Relaxed point defects in TlCa2Cl5 (Cmcm)

Each is one defect in a periodic cell, named by the atoms that it adds and removes. Nearby atoms may have rearranged, and its site needn't be the most stable one. Unless it was free, the lattice is the bulk crystal's, which may come from another functional.

One Cl vacancy (Ca12Cl29Tl6, charge +1), relaxed in r2SCAN+rVV10:
47
Lattice="-8.1626 -6.2362 0 8.1626 -6.2362 0 0 0 13.4539" pbc="T T T"
Cl -2.721 -8.168 0.415
Cl 2.721 -8.168 0.416
Cl -0.001 -1.996 0.534
Ca 0 -8.052 0.643
Ca -5.43 -8.111 0.817
Ca 5.429 -8.11 0.816
Cl -5.428 -5.563 1.669
Cl -0.001 -5.574 1.656
Cl 5.426 -5.563 1.668
Cl 0.003 -9.206 3.095
Tl -0.001 -12.306 3.244
Tl -2.756 -5.779 3.374
Tl 2.753 -5.782 3.37
Cl -2.776 -2.732 3.385
Cl 2.772 -2.734 3.386
Cl -5.5 -5.442 5.09
Cl 5.497 -5.44 5.09
Cl 0.001 -5.77 5.33
Ca 0 -8.409 5.593
Ca -5.374 -7.994 5.908
Ca 5.372 -7.991 5.907
Cl -0.001 -1.886 6.072
Cl -2.632 -8.138 6.337
Cl 2.632 -8.138 6.339
Cl -2.7 -4.204 7.213
Cl 2.699 -4.205 7.219
Cl 0 -10.381 7.471
Ca -0.001 -4.164 7.486
Ca -5.413 -4.37 7.58
Ca 5.413 -4.369 7.581
Cl -5.467 -6.926 8.386
Cl 5.468 -6.925 8.385
Cl -2.844 -9.727 10.136
Cl 2.848 -9.732 10.136
Cl -0.004 -3.479 10.066
Tl 0 -0.337 10.117
Tl -2.925 -6.664 10.226
Tl 2.924 -6.668 10.223
Cl 0 -6.912 11.614
Cl -5.492 -6.963 11.806
Cl 5.491 -6.963 11.805
Ca 0 -4.411 12.624
Ca -5.442 -4.413 12.681
Ca 5.441 -4.413 12.679
Cl -0.001 -10.518 12.849
Cl -2.717 -4.305 12.95
Cl 2.716 -4.304 12.948

One Cl vacancy (Ca12Cl29Tl6, charge -1), relaxed in r2SCAN+rVV10:
47
Lattice="-8.1626 -6.2362 0 8.1626 -6.2362 0 0 0 13.4539" pbc="T T T"
Cl -2.718 -8.223 0.603
Cl 2.717 -8.223 0.603
Cl -0.001 -2.045 0.694
Ca -5.442 -8.037 0.813
Ca 5.44 -8.037 0.812
Ca -0.001 -8.112 0.884
Cl -0.001 -5.558 1.673
Cl -5.421 -5.498 1.669
Cl 5.421 -5.498 1.668
Tl -2.743 -5.809 3.347
Tl 2.743 -5.81 3.345
Tl -0.001 -11.984 3.361
Cl -2.784 -2.738 3.378
Cl 2.783 -2.74 3.379
Cl -0.001 -8.929 3.5
Cl 0.001 -5.571 5.057
Cl -5.443 -5.504 5.094
Cl 5.442 -5.503 5.093
Ca -5.437 -8.044 5.922
Ca 5.435 -8.043 5.922
Ca 0 -8.011 6.131
Cl -0.001 -2.002 6.09
Cl -2.719 -8.208 6.327
Cl 2.718 -8.21 6.329
Cl -2.726 -4.269 7.116
Cl 2.725 -4.268 7.119
Cl 0 -10.515 7.227
Ca 0 -4.404 7.476
Ca -5.425 -4.456 7.619
Ca 5.424 -4.456 7.619
Cl -5.516 -7.001 8.382
Cl 5.516 -7.001 8.383
Tl -1.883 -6.631 9.437
Tl 1.883 -6.631 9.437
Cl -2.402 -9.717 10.091
Cl 2.402 -9.718 10.091
Cl 0 -3.598 10.065
Tl 0 -0.364 10.094
Cl -5.548 -6.934 11.835
Cl 5.547 -6.933 11.835
Cl -0.001 -6.981 11.853
Ca -5.422 -4.386 12.601
Ca 5.421 -4.385 12.601
Ca -0.001 -4.416 12.661
Cl -2.714 -4.235 13.011
Cl 2.713 -4.237 13.013
Cl 0 -10.533 13.077

One Ca vacancy (Ca11Cl30Tl6, charge -2), relaxed in r2SCAN+rVV10:
47
Lattice="-8.1626 -6.2362 0 8.1626 -6.2362 0 0 0 13.4539" pbc="T T T"
Cl -0.003 -1.905 0.249
Cl -2.792 -8.134 0.512
Cl 2.784 -8.127 0.492
Ca -5.468 -8.071 0.798
Ca 5.461 -8.068 0.794
Cl -5.466 -5.528 1.666
Cl 5.459 -5.527 1.666
Cl -0.001 -5.214 1.741
Tl -2.424 -6.203 3.049
Tl 2.419 -6.207 3.047
Cl -2.708 -2.809 3.334
Cl 2.696 -2.816 3.337
Tl -0.003 -11.733 3.367
Cl 0.001 -8.804 3.422
Cl -5.417 -5.543 5.089
Cl -0.001 -5.54 5.124
Cl 5.413 -5.539 5.092
Ca -5.436 -8.096 5.864
Ca 5.432 -8.093 5.865
Ca -0.003 -8.077 5.973
Cl -0.002 -1.984 6.149
Cl -2.725 -8.251 6.238
Cl 2.72 -8.253 6.233
Cl -0.002 -10.491 7.339
Cl -2.717 -4.254 7.282
Cl 2.714 -4.254 7.283
Ca -0.002 -4.37 7.544
Ca -5.43 -4.447 7.568
Ca 5.425 -4.445 7.573
Cl -5.441 -6.983 8.355
Cl 5.433 -6.982 8.357
Cl 0.001 -6.905 8.408
Cl -2.779 -9.685 10.1
Cl 2.775 -9.697 10.099
Cl -0.006 -3.551 10.109
Tl -2.612 -6.602 10.277
Tl 2.601 -6.618 10.305
Tl 0 -0.379 10.284
Cl -5.391 -6.847 11.805
Cl 5.394 -6.841 11.802
Cl -0.015 -6.995 11.851
Cl -0.001 -10.687 12.624
Ca -0.004 -4.499 12.667
Ca -5.513 -4.281 12.718
Ca 5.511 -4.275 12.718
Cl -2.739 -4.252 12.884
Cl 2.732 -4.253 12.884

One Ca vacancy (Ca11Cl30Tl6, charge -1, atomic moments summing to 0.8 μB), relaxed in r2SCAN+rVV10:
47
Lattice="-8.1626 -6.2362 0 8.1626 -6.2362 0 0 0 13.4539" pbc="T T T"
Cl -0.003 -1.906 0.21
Cl -2.795 -8.101 0.481
Cl 2.788 -8.098 0.461
Ca -5.47 -8.091 0.805
Ca 5.463 -8.088 0.801
Cl -5.543 -5.535 1.671
Cl 5.537 -5.533 1.669
Cl -0.002 -5.257 1.73
Tl -2.451 -6.109 3.057
Tl 2.443 -6.117 3.056
Cl -2.72 -2.828 3.337
Cl 2.709 -2.835 3.34
Tl -0.004 -11.621 3.394
Cl 0.001 -8.789 3.413
Cl -5.469 -5.552 5.08
Cl -0.002 -5.537 5.111
Cl 5.465 -5.55 5.081
Ca -5.441 -8.109 5.874
Ca 5.437 -8.106 5.875
Ca -0.003 -8.068 5.982
Cl 2.723 -8.232 6.248
Cl -0.002 -1.966 6.185
Cl -2.727 -8.232 6.251
Cl -0.003 -10.478 7.349
Cl -2.721 -4.268 7.273
Cl 2.717 -4.267 7.274
Ca -0.001 -4.36 7.54
Ca -5.434 -4.428 7.558
Ca 5.428 -4.429 7.561
Cl -5.429 -6.961 8.385
Cl 5.425 -6.961 8.385
Cl 0 -6.89 8.429
Cl -2.796 -9.685 10.106
Cl 2.795 -9.693 10.106
Cl -0.004 -3.532 10.113
Tl -2.645 -6.712 10.287
Tl 2.633 -6.721 10.316
Tl 0 -0.457 10.333
Cl -0.014 -7.003 11.791
Cl -5.389 -6.852 11.777
Cl 5.391 -6.846 11.775
Cl -0.001 -10.723 12.538
Ca -0.005 -4.497 12.662
Ca -5.512 -4.268 12.725
Ca 5.509 -4.262 12.725
Cl -2.742 -4.282 12.91
Cl 2.735 -4.283 12.906

One Tl vacancy (Ca12Cl30Tl5, charge -1), relaxed in r2SCAN+rVV10:
47
Lattice="-8.1626 -6.2362 0 8.1626 -6.2362 0 0 0 13.4539" pbc="T T T"
Cl 0.001 -1.973 0.431
Cl -2.733 -8.199 0.481
Cl 2.733 -8.199 0.483
Ca -5.474 -8.057 0.845
Ca 0.001 -8.095 0.822
Ca 5.474 -8.056 0.845
Cl -5.352 -5.531 1.646
Cl 0.006 -5.52 1.622
Cl 5.346 -5.529 1.647
Cl -0.009 -8.877 3.361
Tl -2.73 -5.92 3.355
Tl 2.733 -5.917 3.369
Cl -2.781 -2.833 3.361
Cl 2.787 -2.832 3.362
Cl -5.343 -5.537 5.077
Cl -0.001 -5.522 5.102
Cl 5.354 -5.537 5.076
Ca -5.471 -8.061 5.882
Ca 0.001 -8.097 5.9
Ca 5.476 -8.064 5.88
Cl -2.731 -8.203 6.245
Cl 2.734 -8.203 6.236
Cl 0.002 -1.978 6.297
Cl 0.003 -10.489 7.323
Cl -2.707 -4.228 7.313
Cl 2.712 -4.23 7.308
Ca -5.429 -4.412 7.512
Ca 5.435 -4.415 7.512
Ca 0.002 -4.411 7.552
Cl 0.003 -6.953 8.387
Cl -5.441 -6.945 8.381
Cl 5.44 -6.948 8.38
Cl -2.744 -9.731 10.087
Cl 2.749 -9.73 10.087
Tl -2.726 -6.667 10.087
Tl 2.728 -6.666 10.091
Cl -0.001 -3.472 10.089
Tl 0 -0.404 10.091
Cl -5.44 -6.943 11.799
Cl 0 -6.947 11.79
Cl 5.442 -6.943 11.799
Ca 0 -4.405 12.628
Ca -5.431 -4.409 12.663
Ca 5.431 -4.409 12.664
Cl 0 -10.482 12.847
Cl -2.709 -4.227 12.872
Cl 2.71 -4.221 12.864

One interstitial Cl atom (Ca12Cl31Tl6, charge +1), relaxed in r2SCAN+rVV10:
49
Lattice="-8.1626 -6.2362 0 8.1626 -6.2362 0 0 0 13.4539" pbc="T T T"
Cl 0.059 -1.946 0.337
Cl 2.75 -8.228 0.554
Ca 0.024 -8.057 0.584
Cl -2.655 -8.312 0.691
Ca -5.354 -8.066 0.701
Ca 5.479 -8.101 0.717
Cl -5.456 -5.553 1.609
Cl -0.077 -5.564 1.563
Cl 5.556 -5.619 1.64
Tl 2.634 -5.736 3.041
Cl 0.673 -8.952 3.222
Tl 0.216 -0.483 3.207
Cl 2.632 -2.659 3.322
Cl -2.533 -2.642 3.339
Tl -2.779 -5.693 3.441
Cl -1.02 -10.149 4.082
Cl 0.089 -5.592 4.985
Cl -5.56 -5.504 5.052
Cl 5.457 -5.23 5.075
Ca 0.068 -8.088 5.949
Ca -5.369 -8.032 5.935
Ca 5.489 -7.991 5.901
Cl 2.789 -8.154 6.184
Cl 0.049 -1.928 6.178
Cl -2.668 -8.056 6.299
Cl -2.668 -4.233 7.054
Cl 2.79 -4.239 7.2
Ca 0.057 -4.392 7.436
Cl 0.041 -10.395 7.49
Ca -5.387 -4.363 7.517
Ca -2.678 -10.424 7.732
Cl 0.06 -6.894 8.332
Cl 5.516 -6.799 8.302
Cl -5.42 -6.901 8.368
Tl 2.778 -6.613 9.973
Tl -2.696 -6.421 9.992
Cl 0.007 -3.482 9.992
Cl 2.939 -9.679 10.061
Tl 0.066 -0.424 10.099
Cl -2.839 -9.522 10.229
Cl -5.319 -6.938 11.738
Cl 0.038 -6.915 11.663
Cl 5.423 -6.95 11.736
Ca 0.037 -4.393 12.537
Ca -5.399 -4.403 12.592
Ca 5.463 -4.444 12.666
Cl 0.037 -10.485 12.761
Cl -2.683 -4.29 12.9
Cl 2.738 -4.346 13.062

One interstitial Cl atom (Ca12Cl31Tl6, charge -1), relaxed in r2SCAN+rVV10:
49
Lattice="-8.1626 -6.2362 0 8.1626 -6.2362 0 0 0 13.4539" pbc="T T T"
Cl -2.793 -8.133 0.178
Cl 2.692 -8.14 0.244
Cl -0.045 -2.037 0.527
Ca -5.464 -8.137 0.795
Ca 5.38 -8.097 0.774
Ca -0.064 -8.125 1.132
Cl -5.434 -5.605 1.639
Cl 5.33 -5.559 1.62
Cl -0.04 -5.509 1.684
Tl -0.027 -11.568 3.317
Cl -1.681 -8.723 3.341
Cl 1.51 -8.845 3.363
Tl 2.724 -5.896 3.354
Tl -2.78 -5.772 3.415
Cl 2.687 -2.756 3.361
Cl -2.828 -2.627 3.357
Cl -0.005 -5.53 5.049
Cl -5.494 -5.618 5.081
Cl 5.337 -5.553 5.095
Ca -0.074 -8.149 5.584
Ca -5.485 -8.147 5.929
Ca 5.366 -8.092 5.938
Cl -0.06 -2.038 6.238
Cl -2.804 -8.148 6.487
Cl 2.675 -8.142 6.493
Cl -0.06 -10.553 6.966
Cl -2.796 -4.308 7.229
Cl 2.668 -4.294 7.354
Ca -0.07 -4.49 7.524
Ca -5.531 -4.434 7.509
Ca 5.414 -4.414 7.535
Cl -0.078 -7.047 8.295
Cl -5.549 -6.964 8.384
Cl 5.442 -6.949 8.391
Cl -2.524 -9.792 10.086
Cl 2.494 -9.827 10.085
Tl -2.691 -6.765 10.146
Tl 2.559 -6.793 10.054
Cl -0.126 -3.587 10.088
Tl -0.048 -0.485 10.054
Cl -5.591 -6.954 11.794
Cl 5.466 -6.952 11.775
Cl -0.038 -7.033 11.888
Ca 5.427 -4.423 12.635
Ca -0.049 -4.472 12.66
Ca -5.529 -4.422 12.663
Cl 2.683 -4.289 12.834
Cl -2.785 -4.29 12.888
Cl -0.051 -10.552 13.25

One interstitial Ca atom (Ca13Cl30Tl6, charge +2), loosely relaxed in r2SCAN+rVV10:
49
Lattice="-8.1626 -6.2362 0 8.1626 -6.2362 0 0 0 13.4539" pbc="T T T"
Cl 2.725 -8.194 0.568
Cl -0.005 -1.958 0.565
Ca -5.489 -8.039 0.716
Ca 0.045 -8.041 0.718
Ca 5.441 -8.068 0.757
Cl -2.722 -8.281 0.866
Cl 5.442 -5.479 1.631
Cl -5.468 -5.537 1.653
Cl 0.024 -5.538 1.653
Ca -2.721 -9.626 3.356
Cl -0.032 -9.055 3.356
Tl -7.947 -6.147 3.357
Tl 2.503 -6.143 3.358
Tl -2.722 -5.525 3.351
Cl 2.751 -2.816 3.356
Cl -2.719 -2.582 3.359
Cl -5.465 -5.534 5.059
Cl 0.019 -5.535 5.058
Cl 5.443 -5.478 5.082
Cl -2.721 -8.278 5.845
Ca 5.441 -8.066 5.959
Ca -5.488 -8.036 5.995
Ca 0.046 -8.039 5.994
Cl 2.726 -8.189 6.149
Cl -0.006 -1.954 6.148
Cl -0.015 -10.478 7.229
Cl -2.721 -4.274 7.165
Cl 2.734 -4.243 7.222
Ca -5.444 -4.371 7.545
Ca 0.001 -4.372 7.544
Ca 5.441 -4.331 7.638
Cl -5.365 -6.915 8.385
Cl -0.077 -6.915 8.384
Cl 5.442 -6.88 8.373
Cl 2.748 -9.677 10.084
Cl -2.725 -9.489 10.084
Tl 2.687 -6.624 10.081
Tl -2.721 -6.346 10.082
Cl -0.024 -3.444 10.084
Tl 0.033 -0.391 10.084
Cl -5.365 -6.915 11.781
Cl -0.076 -6.917 11.782
Cl 5.441 -6.884 11.796
Ca 5.441 -4.334 12.528
Ca -5.445 -4.373 12.622
Ca 0.001 -4.375 12.622
Cl -0.015 -10.481 12.939
Cl 2.735 -4.245 12.941
Cl -2.722 -4.28 13.007

One interstitial Ca atom (Ca13Cl30Tl6, charge +1, atomic moments summing to 0.3 μB), relaxed in r2SCAN+rVV10:
49
Lattice="-8.1626 -6.2362 0 8.1626 -6.2362 0 0 0 13.4539" pbc="T T T"
Cl 2.726 -8.166 0.499
Cl -0.006 -1.928 0.499
Cl -2.72 -8.293 0.681
Ca -5.482 -8.051 0.751
Ca 0.041 -8.05 0.752
Ca 5.44 -8.029 0.76
Cl -5.528 -5.548 1.648
Cl 0.084 -5.548 1.647
Cl 5.443 -5.37 1.635
Ca -2.722 -9.393 3.355
Cl -0.02 -9.162 3.356
Tl -8.073 -6.189 3.357
Tl 2.629 -6.189 3.359
Tl -2.72 -5.76 3.355
Cl 2.74 -2.922 3.355
Cl -2.722 -2.253 3.359
Cl -5.528 -5.548 5.064
Cl 0.083 -5.547 5.065
Cl 5.443 -5.369 5.078
Cl -2.721 -8.292 6.03
Ca -5.483 -8.049 5.959
Ca 0.041 -8.05 5.959
Ca 5.442 -8.026 5.957
Cl 2.727 -8.166 6.216
Cl -0.005 -1.927 6.218
Cl -2.722 -4.264 7.182
Cl -0.011 -10.478 7.27
Cl 2.731 -4.241 7.27
Ca -5.444 -4.385 7.521
Ca 0.001 -4.386 7.521
Ca 5.441 -4.342 7.643
Cl -5.366 -6.925 8.382
Cl -0.078 -6.927 8.383
Cl 5.439 -6.89 8.402
Cl 2.75 -9.722 10.083
Cl -2.722 -9.498 10.082
Tl 2.668 -6.67 10.084
Tl -2.723 -6.368 10.081
Cl -0.026 -3.489 10.083
Tl 0.05 -0.436 10.083
Cl -5.367 -6.925 11.784
Cl -0.077 -6.927 11.783
Cl 5.44 -6.894 11.768
Ca 5.441 -4.344 12.522
Ca -5.444 -4.384 12.644
Ca 0.001 -4.386 12.645
Cl -0.012 -10.479 12.896
Cl 2.731 -4.243 12.895
Cl -2.722 -4.266 12.986

One interstitial Tl atom (Ca12Cl30Tl7, charge +3), relaxed in r2SCAN+rVV10:
49
Lattice="-8.1626 -6.2362 0 8.1626 -6.2362 0 0 0 13.4539" pbc="T T T"
Cl 2.73 -8.24 0.606
Cl -0.009 -2.004 0.607
Ca -5.502 -8.057 0.682
Ca 0.06 -8.057 0.683
Ca 5.442 -8.109 0.725
Cl -2.72 -8.277 1.017
Cl 5.44 -5.416 1.627
Cl -5.509 -5.588 1.666
Cl 0.068 -5.587 1.668
Tl -2.721 -9.724 3.36
Cl -0.2 -9.214 3.36
Tl -7.968 -6.281 3.358
Tl 2.526 -6.28 3.36
Tl -2.722 -5.454 3.361
Cl 2.921 -2.978 3.359
Cl -2.721 -2.465 3.36
Cl -5.512 -5.588 5.052
Cl 0.068 -5.588 5.053
Cl 5.441 -5.416 5.093
Cl -2.721 -8.278 5.702
Ca -5.503 -8.057 6.037
Ca 0.06 -8.057 6.038
Ca 5.441 -8.109 5.994
Cl 2.729 -8.241 6.113
Cl -0.01 -2.003 6.115
Cl -2.722 -4.332 7.116
Cl -0.04 -10.499 7.234
Cl 2.759 -4.263 7.233
Ca -5.457 -4.409 7.541
Ca 0.014 -4.409 7.541
Ca 5.441 -4.288 7.727
Cl -5.321 -6.944 8.403
Cl -0.12 -6.944 8.404
Cl 5.44 -6.853 8.362
Cl 2.791 -9.719 10.086
Cl -2.722 -9.345 10.087
Tl 2.655 -6.68 10.088
Tl -2.721 -6.174 10.088
Cl -0.07 -3.484 10.087
Tl 0.065 -0.446 10.084
Cl -5.324 -6.943 11.769
Cl -0.12 -6.945 11.771
Cl 5.442 -6.854 11.811
Ca 5.443 -4.289 12.447
Ca -5.457 -4.408 12.632
Ca 0.015 -4.409 12.633
Cl -0.039 -10.5 12.943
Cl 2.761 -4.263 12.94
Cl -2.721 -4.333 13.058

One interstitial Tl atom (Ca12Cl30Tl7, charge +1), relaxed in r2SCAN+rVV10:
49
Lattice="-8.1626 -6.2362 0 8.1626 -6.2362 0 0 0 13.4539" pbc="T T T"
Cl -2.722 -8.193 0.42
Cl 2.731 -8.202 0.506
Cl -0.012 -1.968 0.508
Ca -5.482 -8.076 0.733
Ca 0.039 -8.074 0.738
Ca 5.441 -8.126 0.782
Cl -5.419 -5.556 1.642
Cl -0.02 -5.552 1.644
Cl 5.431 -5.574 1.614
Tl 0.206 -12.226 3.353
Tl -2.718 -9.38 3.356
Cl 0.372 -8.954 3.363
Tl 2.509 -5.996 3.365
Tl -2.729 -5.679 3.363
Cl -2.725 -2.736 3.36
Cl 2.358 -2.721 3.359
Cl 5.451 -5.569 5.103
Cl -5.428 -5.544 5.078
Cl -0.023 -5.549 5.078
Ca 5.442 -8.122 5.936
Ca -5.481 -8.068 5.982
Ca 0.04 -8.07 5.987
Cl 2.732 -8.196 6.219
Cl -0.01 -1.961 6.216
Cl -2.721 -8.19 6.289
Cl -0.001 -10.519 7.218
Cl -2.721 -4.306 7.23
Cl 2.724 -4.286 7.204
Ca -5.439 -4.39 7.561
Ca 0 -4.391 7.558
Ca 5.442 -4.424 7.593
Cl 5.441 -6.969 8.383
Cl -5.444 -6.933 8.399
Cl 0.004 -6.931 8.402
Cl -2.716 -9.666 10.086
Cl 2.709 -9.686 10.09
Tl -2.721 -6.579 10.091
Tl 2.733 -6.629 10.087
Cl 0.008 -3.45 10.087
Tl -0.01 -0.394 10.082
Cl 5.443 -6.975 11.788
Cl -5.451 -6.934 11.773
Cl 0.007 -6.938 11.775
Ca -5.444 -4.395 12.617
Ca -0.003 -4.396 12.616
Ca 5.443 -4.431 12.577
Cl -2.724 -4.312 12.944
Cl -0.004 -10.529 12.974
Cl 2.723 -4.288 12.952

One interstitial Tl atom (Ca12Cl30Tl7, charge +2, atomic moments summing to 0.8 μB), relaxed in r2SCAN+rVV10:
49
Lattice="-8.1626 -6.2362 0 8.1626 -6.2362 0 0 0 13.4539" pbc="T T T"
Cl 2.728 -8.224 0.557
Cl -0.007 -1.988 0.558
Cl -2.721 -8.242 0.717
Ca -5.486 -8.073 0.707
Ca 0.044 -8.074 0.709
Ca 5.442 -8.088 0.745
Cl 5.441 -5.476 1.594
Cl -5.487 -5.578 1.658
Cl 0.045 -5.578 1.658
Tl -2.721 -9.596 3.359
Cl 0.041 -9.093 3.36
Tl -7.986 -6.198 3.359
Tl 2.543 -6.198 3.36
Tl -2.722 -5.543 3.362
Cl 2.679 -2.857 3.359
Cl -2.721 -2.565 3.36
Cl -5.489 -5.578 5.061
Cl 0.045 -5.578 5.062
Cl 5.442 -5.475 5.126
Cl -2.721 -8.241 6.002
Ca -5.486 -8.074 6.011
Ca 0.044 -8.073 6.012
Ca 5.441 -8.088 5.976
Cl 2.727 -8.225 6.162
Cl -0.008 -1.988 6.163
Cl -2.721 -4.316 7.13
Cl -0.014 -10.503 7.265
Cl 2.733 -4.267 7.264
Ca -5.446 -4.412 7.542
Ca 0.003 -4.413 7.543
Ca 5.441 -4.329 7.684
Cl -5.372 -6.943 8.398
Cl -0.069 -6.943 8.399
Cl 5.44 -6.892 8.384
Cl 2.816 -9.73 10.087
Cl -2.721 -9.429 10.087
Tl 2.67 -6.681 10.088
Tl -2.721 -6.283 10.087
Cl -0.096 -3.495 10.087
Tl 0.05 -0.447 10.086
Cl -5.373 -6.943 11.774
Cl -0.07 -6.944 11.775
Cl 5.442 -6.893 11.791
Ca 5.442 -4.33 12.49
Ca -5.445 -4.413 12.631
Ca 0.003 -4.413 12.631
Cl -0.013 -10.504 12.911
Cl 2.734 -4.267 12.909
Cl -2.721 -4.316 13.044

Cl in place of one Ca atom (Ca11Cl31Tl6, charge +1), relaxed in r2SCAN+rVV10:
48
Lattice="-8.1626 -6.2362 0 8.1626 -6.2362 0 0 0 13.4539" pbc="T T T"
Ca -5.534 -8.072 0.78
Ca 5.533 -8.073 0.781
Cl -0.001 -7.665 0.939
Cl -0.001 -2.381 0.997
Cl -0.002 -5.661 1.606
Cl -5.693 -5.524 1.736
Cl 5.692 -5.525 1.736
Cl -2.953 -2.773 3.328
Cl 2.955 -2.772 3.328
Tl -0.001 -11.813 3.43
Tl -2.884 -5.83 3.44
Tl 2.883 -5.828 3.438
Cl -0.001 -9.216 3.518
Cl -0.001 -5.645 4.96
Cl -5.622 -5.574 5.065
Cl 5.621 -5.574 5.065
Ca -5.442 -8.143 5.89
Ca 5.441 -8.144 5.89
Ca -0.001 -8.108 6.021
Cl -0.001 -2.029 6.12
Cl -2.73 -8.242 6.198
Cl 2.729 -8.242 6.198
Cl -2.731 -4.383 7.059
Cl 2.73 -4.383 7.059
Cl 0 -10.543 7.326
Ca -0.001 -4.465 7.455
Ca -5.419 -4.414 7.57
Ca 5.418 -4.414 7.57
Cl -5.431 -7.005 8.377
Cl 5.43 -7.006 8.377
Cl -0.001 -6.925 8.419
Tl -0.001 -0.457 9.756
Cl 0 -3.387 9.967
Cl -2.767 -9.788 10.111
Cl 2.766 -9.787 10.111
Tl -2.931 -6.765 10.457
Tl 2.932 -6.765 10.46
Cl 0.001 -6.804 11.564
Cl -6.027 -6.758 11.863
Cl 6.024 -6.759 11.863
Ca 0 -4.338 12.497
Ca 2.63 -10.461 12.741
Ca 5.531 -4.225 12.741
Cl -2.728 -4.293 12.952
Cl 2.728 -4.294 12.954
Cl -0.001 -9.926 13.39
Cl -3.037 -7.901 13.449
Cl 3.035 -7.901 13.452

Cl in place of one Ca atom (Ca11Cl31Tl6, charge -1), relaxed in r2SCAN+rVV10:
48
Lattice="-8.1626 -6.2362 0 8.1626 -6.2362 0 0 0 13.4539" pbc="T T T"
Cl -2.796 -8.108 0.346
Cl 2.795 -8.108 0.348
Cl 0 -2.079 0.537
Ca -5.415 -8.068 0.689
Ca 5.415 -8.069 0.689
Cl -5.514 -5.542 1.628
Cl 5.515 -5.543 1.627
Cl -0.002 -5.313 1.749
Cl -0.002 -7.486 2.493
Tl 0 -0.077 3.236
Tl -2.829 -5.795 3.281
Tl 2.829 -5.796 3.275
Cl -2.68 -2.691 3.304
Cl 2.679 -2.691 3.304
Cl -0.001 -9.506 3.519
Cl -5.506 -5.532 5.028
Cl 5.503 -5.531 5.028
Cl 0.001 -5.439 5.125
Ca -5.439 -8.063 5.89
Ca 5.437 -8.062 5.889
Ca -0.001 -8.002 5.9
Cl -2.714 -8.23 6.041
Cl 2.713 -8.23 6.04
Cl -0.001 -1.931 6.202
Cl -2.721 -4.248 7.177
Cl 2.719 -4.247 7.181
Cl -0.001 -10.416 7.272
Ca -5.429 -4.386 7.493
Ca 5.428 -4.386 7.493
Ca -0.001 -4.351 7.596
Cl -5.359 -6.921 8.318
Cl 5.358 -6.921 8.318
Cl -0.001 -6.908 8.364
Cl -2.776 -9.746 10.038
Cl 2.775 -9.745 10.038
Cl -0.001 -3.384 10.101
Tl 0 -0.178 10.058
Tl -2.653 -6.721 10.398
Tl 2.652 -6.72 10.397
Cl -5.547 -6.881 11.731
Cl 5.545 -6.882 11.731
Cl 0 -6.962 11.853
Cl 0 -10.694 12.629
Ca 0 -4.468 12.573
Ca -5.533 -4.3 12.659
Ca 5.533 -4.301 12.658
Cl -2.741 -4.307 12.923
Cl 2.741 -4.308 12.925

Cl in place of one Ca atom (Ca11Cl31Tl6, charge -3), relaxed in r2SCAN+rVV10:
48
Lattice="-8.1626 -6.2362 0 8.1626 -6.2362 0 0 0 13.4539" pbc="T T T"
Cl 2.821 -8.026 0.231
Cl -2.812 -8.013 0.254
Cl -0.007 -10.267 0.725
Cl 0.005 -1.964 0.702
Ca 5.437 -8.059 0.785
Ca -5.428 -8.049 0.774
Cl -5.265 -5.503 1.614
Cl 5.255 -5.533 1.633
Cl 0.01 -5.346 1.866
Tl 2.333 -6.618 3.033
Tl -2.474 -6.356 3.05
Tl -0.003 -11.728 3.214
Cl -2.866 -2.732 3.37
Cl 2.902 -2.63 3.369
Cl -0.004 -8.732 3.666
Cl 0.001 -5.474 5.215
Cl -5.407 -5.398 5.152
Cl 5.437 -5.419 5.151
Ca -5.426 -7.954 5.882
Ca 5.434 -7.97 5.871
Ca -0.005 -7.973 6.159
Cl -2.717 -8.147 6.284
Cl 2.719 -8.138 6.293
Cl 0.004 -1.89 6.302
Cl -2.678 -4.124 7.26
Cl 2.689 -4.122 7.253
Cl 0.006 -10.447 7.362
Ca 0.007 -4.353 7.643
Ca 5.397 -4.306 7.647
Ca -5.387 -4.296 7.654
Cl -5.277 -6.855 8.373
Cl 5.285 -6.868 8.367
Cl 0.002 -6.852 8.565
Tl -0.003 -0.613 9.74
Cl -3.294 -9.683 10.149
Cl 3.287 -9.668 10.156
Cl -0.006 -3.647 10.227
Tl 2.742 -6.6 10.625
Tl -2.729 -6.62 10.651
Cl -0.015 -10.353 10.939
Cl -5.746 -6.819 11.812
Cl 5.742 -6.827 11.818
Cl 0.013 -6.916 11.962
Ca 2.189 -10.466 12.633
Ca -2.222 -10.475 12.656
Ca 0.01 -4.46 12.836
Cl -2.721 -4.245 12.971
Cl 2.743 -4.232 12.952

Cl in place of one Ca atom (Ca11Cl31Tl6, charge -2, atomic moments summing to 0.8 μB), loosely relaxed in r2SCAN+rVV10:
48
Lattice="-8.1626 -6.2362 0 8.1626 -6.2362 0 0 0 13.4539" pbc="T T T"
Cl 0 -1.813 0.164
Cl -2.776 -8.087 0.431
Cl 2.776 -8.088 0.435
Ca -5.433 -8.02 0.678
Ca 5.433 -8.02 0.679
Cl -5.631 -5.51 1.6
Cl 5.631 -5.51 1.6
Cl -0.002 -4.923 1.769
Cl -0.001 -7.854 2.908
Tl -2.547 -5.903 2.984
Tl 2.546 -5.903 2.981
Tl 0 -0.412 3.211
Cl -2.587 -2.662 3.286
Cl 2.587 -2.661 3.286
Cl -0.001 -10.134 4.062
Cl -5.316 -5.59 5.054
Cl 5.314 -5.589 5.053
Cl 0 -5.369 5.127
Ca 0 -8.01 5.764
Ca -5.409 -8.087 5.887
Ca 5.408 -8.086 5.886
Cl -2.699 -8.256 6.09
Cl 2.699 -8.256 6.09
Cl -0.001 -1.891 6.253
Cl -2.714 -4.217 7.293
Cl 2.713 -4.217 7.294
Cl -0.001 -10.366 7.52
Ca -5.448 -4.414 7.491
Ca 5.446 -4.415 7.491
Ca -0.001 -4.344 7.584
Cl -5.382 -6.938 8.332
Cl -0.001 -6.913 8.295
Cl 5.382 -6.938 8.332
Cl -2.889 -9.672 10.038
Cl 2.887 -9.671 10.038
Cl 0 -3.469 10.122
Tl -0.001 -0.287 10.104
Tl -2.612 -6.612 10.238
Tl 2.611 -6.609 10.233
Cl -5.415 -6.803 11.719
Cl 5.413 -6.804 11.72
Cl 0.001 -6.922 11.815
Cl -0.001 -10.569 12.353
Ca -0.001 -4.446 12.649
Ca -5.531 -4.244 12.657
Ca 5.529 -4.245 12.657
Cl -2.748 -4.261 12.918
Cl 2.747 -4.262 12.92
